Relaxed point defects in CsSbTeO6 (P312)

Each is one defect in a periodic cell, named by the atoms that it adds and removes. Nearby atoms may have rearranged, and its site needn't be the most stable one. Unless it was free, the lattice is the bulk crystal's, which may come from another functional.

One O vacancy (Cs8O47Sb8Te8), relaxed in HSE06:
71
Lattice="5.2513 9.0956 0 5.2513 -9.0956 0 0 0 -13.7212" pbc="T T T"
Cs 7.818 -4.58 -13.698
Cs 5.104 -0.018 -13.689
Cs 0.087 0.114 -13.669
O 6.5 1.824 -11.678
O 5.938 4.806 -11.623
O 3.801 2.68 -11.533
O 3.733 -6.369 -11.355
O 8.881 -2.786 -11.441
O 6.164 -1.827 -11.39
O 8.505 -0.013 -11.398
O 5.865 -4.552 -11.257
O 3.623 -2.855 -11.336
O 3.215 0.001 -11.254
O 6.173 7.439 -11.347
O 1.189 1.768 -11.152
Sb 5.409 3.189 -10.74
Te 7.895 1.487 -10.371
Te 5.207 6.135 -10.355
Sb 7.801 -1.542 -10.319
Te 5.194 -3.068 -10.244
Sb 2.592 -1.529 -10.241
Sb 5.277 -6.093 -10.108
Te 2.701 1.481 -9.995
O 4.653 4.522 -9.454
O 6.723 2.706 -9.369
O 7.143 0.051 -9.318
O 6.784 -2.801 -9.169
O 9.432 -1.818 -9.195
O 6.762 6.218 -9.235
O 4.563 -4.507 -9.129
O 4.239 -1.811 -9.142
O 9.314 1.722 -9.114
O 1.982 -0.093 -9.039
O 6.719 -6.373 -8.859
Cs 7.92 -4.458 -6.861
Cs 7.814 4.506 -6.874
Cs 5.271 -0.069 -6.821
Cs 10.476 0.017 -6.842
O 5.865 -4.504 -4.543
O 3.693 -2.801 -4.545
O 6.255 -1.769 -4.527
O 3.236 0.04 -4.535
O 8.473 0.048 -4.513
O 1.062 1.734 -4.536
O 6.307 1.753 -4.527
O 3.618 2.773 -4.536
O 8.866 2.771 -4.535
O 5.843 4.602 -4.52
O 3.685 6.307 -4.504
O 6.24 7.323 -4.518
Sb 5.265 -6.064 -3.453
Te 5.269 -3.029 -3.447
Sb 2.639 -1.517 -3.439
Sb 7.89 -1.5 -3.404
Te 2.639 1.517 -3.441
Te 7.881 1.528 -3.425
Sb 5.255 3.046 -3.428
Te 5.259 6.076 -3.411
O 4.678 -4.507 -2.357
O 6.834 -2.805 -2.335
O 4.282 -1.785 -2.347
O 2.053 0.041 -2.342
O 7.281 0.057 -2.323
O 4.21 1.746 -2.342
O 9.461 1.757 -2.338
O 1.651 2.768 -2.348
O 6.904 2.789 -2.339
O 4.658 4.596 -2.326
O 6.848 6.287 -2.333
O 4.286 7.335 -2.313
Cs 2.793 -4.571 -0.047
